Relaxed surfaces of Pt4SbSn3 (P63/mmc)

Miller indices refer to the conventional cell with roughly a = 8.3 Å, c = 5.5 Å. A slab's termination, or an adsorbate's site, needn't be the most stable one. Unless it was free, the lattice is the bulk crystal's, which may come from another functional.

A (10-10) slab (16 Pt, 4 Sb and 12 Sn atoms), relaxed in RPBE with the first 16 atoms held:
32
Lattice="5.5478 0 0 0 8.4446 0 0 0 27.6934" pbc="T T F"
Sn 1.387 2.107 5.982
Sn 1.387 6.338 5.982
Pt 2.783 0 7.193
Pt 5.539 0 7.193
Pt 2.777 4.222 7.176
Pt 5.544 4.222 7.176
Sn 4.161 2.125 8.28
Sn 4.161 6.32 8.28
Sb 1.387 0 9.541
Sn 1.387 4.222 9.529
Pt 0 2.111 10.76
Pt 2.774 2.111 10.76
Pt 0 6.333 10.76
Pt 2.774 6.333 10.76
Sn 4.161 0 11.99
Sb 4.161 4.222 11.979
Sn 1.387 2.099 13.177
Sn 1.387 6.346 13.177
Pt 0.011 0 14.414
Pt 2.763 0 14.414
Pt 0.015 4.222 14.408
Pt 2.758 4.222 14.408
Sn 4.161 2.106 15.58
Sn 4.161 6.338 15.58
Sn 1.387 0 16.873
Sb 1.387 4.222 16.933
Pt 2.78 2.089 17.956
Pt 5.542 2.089 17.956
Pt 2.78 6.356 17.956
Pt 5.542 6.356 17.956
Sb 4.161 0 19.153
Sn 4.161 4.222 19.176

A (10-10) slab (16 Pt, 4 Sb and 12 Sn atoms), relaxed in RPBE with the first 16 atoms held:
32
Lattice="5.5478 0 0 0 8.4446 0 0 0 27.6934" pbc="T T F"
Sb 4.161 0 6.006
Sn 4.161 4.222 5.992
Pt 2.776 2.086 7.2
Pt 5.546 2.086 7.2
Pt 2.776 6.359 7.2
Pt 5.546 6.359 7.2
Sb 1.387 4.222 8.246
Sn 1.387 0 8.314
Sn 4.161 2.101 9.564
Sn 4.161 6.343 9.564
Pt 0 0 10.777
Pt 2.774 0 10.777
Pt 0 4.222 10.777
Pt 2.774 4.222 10.777
Sn 1.387 2.101 11.99
Sn 1.387 6.343 11.99
Sn 4.161 0 13.186
Sb 4.161 4.222 13.188
Pt 2.782 2.113 14.422
Pt 5.54 2.113 14.422
Pt 2.782 6.332 14.422
Pt 5.54 6.332 14.422
Sb 1.387 0 15.614
Sn 1.387 4.222 15.652
Sn 4.161 2.129 16.903
Sn 4.161 6.316 16.903
Pt 2.78 0 17.968
Pt 5.542 0 17.968
Pt 2.776 4.222 18.008
Pt 5.546 4.222 18.008
Sn 1.387 2.101 19.194
Sn 1.387 6.343 19.194

A (10-10) slab with H added as an adsorbate (1 H, 32 Pt, 8 Sb and 24 Sn atoms), relaxed in RPBE with the first 32 atoms held:
65
Lattice="5.5478 8.4446 0 -5.5478 8.4446 0 0 0 27.6934" pbc="T T F"
Sn -1.387 4.222 5.992
Sb -1.387 8.445 6.006
Sb 4.161 8.445 6.006
Sn -1.387 12.667 5.992
Pt -0.002 2.086 7.2
Pt -2.772 6.359 7.2
Pt -0.002 6.359 7.2
Pt 2.776 6.359 7.2
Pt -2.772 10.531 7.2
Pt -0.002 10.531 7.2
Pt 2.776 10.531 7.2
Pt -0.002 14.803 7.2
Sb 1.387 4.222 8.246
Sb 1.387 12.667 8.246
Sn -4.161 8.445 8.314
Sn 1.387 8.445 8.314
Sn -1.387 6.343 9.564
Sn 4.161 6.343 9.564
Sn -1.387 10.546 9.564
Sn 4.161 10.546 9.564
Pt 0 0 10.777
Pt -2.774 4.222 10.777
Pt 0 4.222 10.777
Pt 2.774 4.222 10.777
Pt -2.774 8.445 10.777
Pt 0 8.445 10.777
Pt 2.774 8.445 10.777
Pt 0 12.667 10.777
Sn -4.161 6.343 11.99
Sn 1.387 6.343 11.99
Sn -4.161 10.546 11.99
Sn 1.387 10.546 11.99
Sb -1.387 4.238 13.188
Sn -1.387 8.445 13.201
Sn 4.161 8.445 13.189
Sb -1.387 12.651 13.188
Pt -0.01 2.127 14.406
Pt -2.773 6.332 14.435
Pt -0.001 6.332 14.435
Pt 2.784 6.318 14.406
Pt -2.773 10.557 14.435
Pt -0.001 10.557 14.435
Pt 2.784 10.571 14.406
Pt -0.01 14.763 14.406
Sn 1.387 4.222 15.67
Sb -4.182 8.445 15.653
Sb 1.408 8.445 15.653
Sn 1.387 12.667 15.67
Sn -1.387 6.308 16.905
Sn 4.161 6.34 16.88
Sn 4.161 10.549 16.88
Sn -1.387 10.582 16.905
Pt -0.012 4.19 18.027
Pt 2.786 4.255 18.027
Pt -2.768 8.445 17.998
Pt -0.006 8.445 17.998
Pt 2.786 12.635 18.027
Pt -0.012 12.699 18.027
Pt -5.543 8.445 18.146
Pt 2.769 8.445 18.146
Sn -4.096 6.311 19.205
Sn 1.322 6.311 19.205
H 4.161 8.445 19.24
Sn -4.096 10.579 19.205
Sn 1.322 10.579 19.205

A (10-10) slab with H added as an adsorbate (1 H, 32 Pt, 8 Sb and 24 Sn atoms), relaxed in RPBE with the first 32 atoms held:
65
Lattice="5.5478 8.4446 0 -5.5478 8.4446 0 0 0 27.6934" pbc="T T F"
Sn -4.161 6.338 5.982
Sn 1.387 6.338 5.982
Sn -4.161 10.552 5.982
Sn 1.387 10.552 5.982
Pt -2.77 4.222 7.176
Pt -0.004 4.222 7.176
Pt -2.765 8.445 7.193
Pt -0.009 8.445 7.193
Pt 2.783 8.445 7.193
Pt 5.539 8.445 7.193
Pt -2.77 12.667 7.176
Pt -0.004 12.667 7.176
Sn -1.387 2.125 8.28
Sn -1.387 6.32 8.28
Sn -1.387 10.57 8.28
Sn -1.387 14.764 8.28
Sn 1.387 4.222 9.529
Sb -4.161 8.445 9.541
Sb 1.387 8.445 9.541
Sn 1.387 12.667 9.529
Pt 0 2.111 10.76
Pt -2.774 6.333 10.76
Pt 0 6.333 10.76
Pt 2.774 6.333 10.76
Pt -2.774 10.556 10.76
Pt 0 10.556 10.76
Pt 2.774 10.556 10.76
Pt 0 14.778 10.76
Sb -1.387 4.222 11.979
Sn -1.387 8.445 11.99
Sn 4.161 8.445 11.99
Sb -1.387 12.667 11.979
Sn 1.387 2.11 13.185
Sn -4.161 6.343 13.178
Sn 1.387 6.342 13.192
Sn 1.387 10.534 13.185
Pt 0.01 4.227 14.415
Pt 2.764 4.227 14.415
Pt -5.538 8.444 14.403
Pt -2.784 8.444 14.403
Pt 0.007 8.436 14.424
Pt 2.767 8.436 14.424
Pt 0.015 12.665 14.387
Pt 2.759 12.665 14.387
Sn -1.382 2.108 15.587
Sn -1.425 6.335 15.618
Sn -1.392 10.552 15.587
Sn -1.349 14.779 15.618
Sb 1.387 4.216 16.94
Sn -4.161 8.43 16.855
Sn 1.387 8.461 16.883
Sb 1.387 12.695 16.919
Pt -0.002 10.57 17.948
Pt 2.775 10.57 17.948
Pt -0.002 2.053 17.978
Pt -0.013 6.365 17.955
Pt 2.787 6.365 17.955
Pt -2.772 10.497 17.978
Pt -2.759 6.38 18.14
Pt -0.015 14.825 18.14
Sn -1.333 4.203 19.177
H -4.161 6.496 19.227
Sb -1.316 8.487 19.21
Sb 4.09 8.487 19.21
Sn -1.441 12.648 19.177

A (10-10) slab with H added as an adsorbate (1 H, 32 Pt, 8 Sb and 24 Sn atoms), relaxed in RPBE with the first 32 atoms held:
65
Lattice="5.5478 8.4446 0 -5.5478 8.4446 0 0 0 27.6934" pbc="T T F"
Sn -4.161 6.338 5.982
Sn 1.387 6.338 5.982
Sn -4.161 10.552 5.982
Sn 1.387 10.552 5.982
Pt -2.77 4.222 7.176
Pt -0.004 4.222 7.176
Pt -2.765 8.445 7.193
Pt -0.009 8.445 7.193
Pt 2.783 8.445 7.193
Pt 5.539 8.445 7.193
Pt -2.77 12.667 7.176
Pt -0.004 12.667 7.176
Sn -1.387 2.125 8.28
Sn -1.387 6.32 8.28
Sn -1.387 10.57 8.28
Sn -1.387 14.764 8.28
Sn 1.387 4.222 9.529
Sb -4.161 8.445 9.541
Sb 1.387 8.445 9.541
Sn 1.387 12.667 9.529
Pt 0 2.111 10.76
Pt -2.774 6.333 10.76
Pt 0 6.333 10.76
Pt 2.774 6.333 10.76
Pt -2.774 10.556 10.76
Pt 0 10.556 10.76
Pt 2.774 10.556 10.76
Pt 0 14.778 10.76
Sb -1.387 4.222 11.979
Sn -1.387 8.445 11.99
Sn 4.161 8.445 11.99
Sb -1.387 12.667 11.979
Sn 1.398 6.334 13.178
Sn -4.15 10.555 13.178
Sn 1.376 10.555 13.178
Sn 1.376 14.779 13.178
Pt 0.012 4.222 14.4
Pt -5.534 8.448 14.407
Pt -2.788 8.441 14.407
Pt 0.014 8.441 14.407
Pt 2.76 8.448 14.407
Pt 2.762 12.667 14.4
Pt 2.765 4.222 14.455
Pt 0.009 12.667 14.455
Sn -1.387 6.342 15.578
Sn 4.161 6.358 15.586
Sn -1.387 10.531 15.586
Sn 4.161 10.547 15.578
Sb 1.348 4.222 16.939
Sn -4.161 8.445 16.878
Sn 1.387 8.445 16.878
Sb 1.426 12.667 16.939
Pt -0.012 2.088 17.964
Pt -2.762 6.357 17.964
Pt -0.012 6.357 17.964
Pt 2.768 6.357 17.973
Pt -2.78 10.532 17.973
Pt 0.006 10.532 17.973
Pt 2.786 10.532 17.964
Pt 0.006 14.802 17.973
Sn -1.387 12.667 19.038
Sn -1.387 4.222 19.187
Sb 4.161 8.434 19.156
Sb -1.387 8.455 19.156
H -1.387 12.667 20.794

A (10-10) slab with CO added as an adsorbate (1 C, 1 O, 32 Pt, 8 Sb and 24 Sn atoms), relaxed in RPBE with the first 32 atoms held:
66
Lattice="5.5478 8.4446 0 -5.5478 8.4446 0 0 0 27.6934" pbc="T T F"
Sn -1.387 4.222 5.992
Sb -1.387 8.445 6.006
Sb 4.161 8.445 6.006
Sn -1.387 12.667 5.992
Pt -0.002 2.086 7.2
Pt -2.772 6.359 7.2
Pt -0.002 6.359 7.2
Pt 2.776 6.359 7.2
Pt -2.772 10.531 7.2
Pt -0.002 10.531 7.2
Pt 2.776 10.531 7.2
Pt -0.002 14.803 7.2
Sb 1.387 4.222 8.246
Sb 1.387 12.667 8.246
Sn -4.161 8.445 8.314
Sn 1.387 8.445 8.314
Sn -1.387 6.343 9.564
Sn 4.161 6.343 9.564
Sn -1.387 10.546 9.564
Sn 4.161 10.546 9.564
Pt 0 0 10.777
Pt -2.774 4.222 10.777
Pt 0 4.222 10.777
Pt 2.774 4.222 10.777
Pt -2.774 8.445 10.777
Pt 0 8.445 10.777
Pt 2.774 8.445 10.777
Pt 0 12.667 10.777
Sn -4.161 6.343 11.99
Sn 1.387 6.343 11.99
Sn -4.161 10.546 11.99
Sn 1.387 10.546 11.99
Sb -1.387 4.199 13.188
Sn -1.387 8.443 13.191
Sn 4.161 8.443 13.202
Sb -1.387 12.688 13.188
Pt 0.002 2.104 14.437
Pt -2.761 6.318 14.403
Pt -0.013 6.318 14.402
Pt 2.772 6.337 14.437
Pt 2.771 10.549 14.437
Pt -2.761 10.569 14.403
Pt -0.013 10.569 14.402
Pt 0.002 14.782 14.437
Sn 1.386 4.221 15.666
Sb -4.149 8.444 15.662
Sb 1.375 8.444 15.661
Sn 1.386 12.666 15.667
Sn -1.387 2.142 16.912
Sn -1.387 6.362 16.877
Sn -1.387 10.524 16.877
Sn -1.387 14.74 16.913
Pt -2.762 4.288 18.018
Pt -0.013 4.288 18.018
Pt -5.545 8.441 18.015
Pt 2.769 8.441 18.015
Pt -2.762 12.595 18.02
Pt -0.013 12.595 18.02
Pt -2.77 8.442 18.311
Pt -0.005 8.443 18.312
Sn 1.238 2.165 19.244
Sn 1.532 6.274 19.247
Sn 1.535 10.61 19.244
Sn 1.24 14.718 19.248
C -1.389 8.45 19.814
O -1.388 8.457 20.996

A (10-10) slab with CO added as an adsorbate (1 C, 1 O, 32 Pt, 8 Sb and 24 Sn atoms), relaxed in RPBE with the first 32 atoms held:
66
Lattice="5.5478 8.4446 0 -5.5478 8.4446 0 0 0 27.6934" pbc="T T F"
Sn -4.161 6.338 5.982
Sn 1.387 6.338 5.982
Sn -4.161 10.552 5.982
Sn 1.387 10.552 5.982
Pt -2.77 4.222 7.176
Pt -0.004 4.222 7.176
Pt -2.765 8.445 7.193
Pt -0.009 8.445 7.193
Pt 2.783 8.445 7.193
Pt 5.539 8.445 7.193
Pt -2.77 12.667 7.176
Pt -0.004 12.667 7.176
Sn -1.387 2.125 8.28
Sn -1.387 6.32 8.28
Sn -1.387 10.57 8.28
Sn -1.387 14.764 8.28
Sn 1.387 4.222 9.529
Sb -4.161 8.445 9.541
Sb 1.387 8.445 9.541
Sn 1.387 12.667 9.529
Pt 0 2.111 10.76
Pt -2.774 6.333 10.76
Pt 0 6.333 10.76
Pt 2.774 6.333 10.76
Pt -2.774 10.556 10.76
Pt 0 10.556 10.76
Pt 2.774 10.556 10.76
Pt 0 14.778 10.76
Sb -1.387 4.222 11.979
Sn -1.387 8.445 11.99
Sn 4.161 8.445 11.99
Sb -1.387 12.667 11.979
Sn -4.161 6.343 13.178
Sn 1.387 6.345 13.199
Sn 1.387 10.535 13.185
Sn -4.161 10.554 13.186
Pt 0.008 4.226 14.411
Pt 2.766 4.226 14.411
Pt -5.538 8.44 14.396
Pt -2.784 8.44 14.396
Pt 0.004 8.441 14.424
Pt 2.769 8.441 14.424
Pt 0.014 12.666 14.386
Pt 2.759 12.666 14.387
Sn -1.369 2.107 15.587
Sn -1.419 6.336 15.634
Sn -1.405 10.551 15.588
Sn -1.355 14.781 15.633
Sn -4.161 8.395 16.841
Sb 1.387 4.205 16.947
Sn 1.387 8.462 16.889
Sb 1.386 12.702 16.908
Pt -0.003 10.599 17.935
Pt 2.775 10.6 17.934
Pt 0.003 2.003 17.985
Pt -0.022 6.364 17.985
Pt 2.797 6.365 17.985
Pt -2.778 10.448 17.985
Pt -2.769 6.378 18.289
Pt -0.004 14.824 18.296
Sn -1.254 4.157 19.215
Sb -1.242 8.52 19.25
Sn -1.522 12.601 19.217
Sb 4.012 8.522 19.251
C -4.164 6.399 19.809
O -4.159 6.393 20.989

A (10-10) slab with CO added as an adsorbate (1 C, 1 O, 32 Pt, 8 Sb and 24 Sn atoms), relaxed in RPBE with the first 32 atoms held:
66
Lattice="5.5478 8.4446 0 -5.5478 8.4446 0 0 0 27.6934" pbc="T T F"
Sn -1.387 4.222 5.992
Sb -1.387 8.445 6.006
Sb 4.161 8.445 6.006
Sn -1.387 12.667 5.992
Pt -0.002 2.086 7.2
Pt -2.772 6.359 7.2
Pt -0.002 6.359 7.2
Pt 2.776 6.359 7.2
Pt -2.772 10.531 7.2
Pt -0.002 10.531 7.2
Pt 2.776 10.531 7.2
Pt -0.002 14.803 7.2
Sb 1.387 4.222 8.246
Sb 1.387 12.667 8.246
Sn -4.161 8.445 8.314
Sn 1.387 8.445 8.314
Sn -1.387 6.343 9.564
Sn 4.161 6.343 9.564
Sn -1.387 10.546 9.564
Sn 4.161 10.546 9.564
Pt 0 0 10.777
Pt -2.774 4.222 10.777
Pt 0 4.222 10.777
Pt 2.774 4.222 10.777
Pt -2.774 8.445 10.777
Pt 0 8.445 10.777
Pt 2.774 8.445 10.777
Pt 0 12.667 10.777
Sn -4.161 6.343 11.99
Sn 1.387 6.343 11.99
Sn -4.161 10.546 11.99
Sn 1.387 10.546 11.99
Sb -1.403 4.234 13.184
Sn -1.413 8.445 13.198
Sn 4.168 8.445 13.189
Sb -1.403 12.655 13.184
Pt -0.016 2.134 14.396
Pt -0.021 6.309 14.408
Pt 2.776 6.338 14.42
Pt -0.021 10.581 14.408
Pt 2.776 10.551 14.42
Pt -0.016 14.755 14.396
Pt -2.792 6.355 14.466
Pt -2.792 10.534 14.466
Sb 1.336 8.445 15.598
Sn 1.398 4.224 15.651
Sn 1.398 12.665 15.651
Sb -4.276 8.445 15.761
Sn -1.32 2.06 16.879
Sn -1.378 6.283 16.904
Sn -1.378 10.606 16.904
Sn -1.32 14.83 16.879
Pt 2.726 8.445 17.916
Pt 0.035 4.15 18.012
Pt 2.828 4.324 17.982
Pt -2.768 8.445 18.007
Pt -0.038 8.445 17.992
Pt 2.828 12.566 17.982
Pt 0.035 12.74 18.012
Pt 5.511 8.445 18.394
Sn 1.322 6.332 19.152
Sn 1.322 10.557 19.152
Sn -3.891 6.242 19.269
Sn -3.891 10.648 19.269
C 4.836 8.445 20.173
O 4.443 8.445 21.265
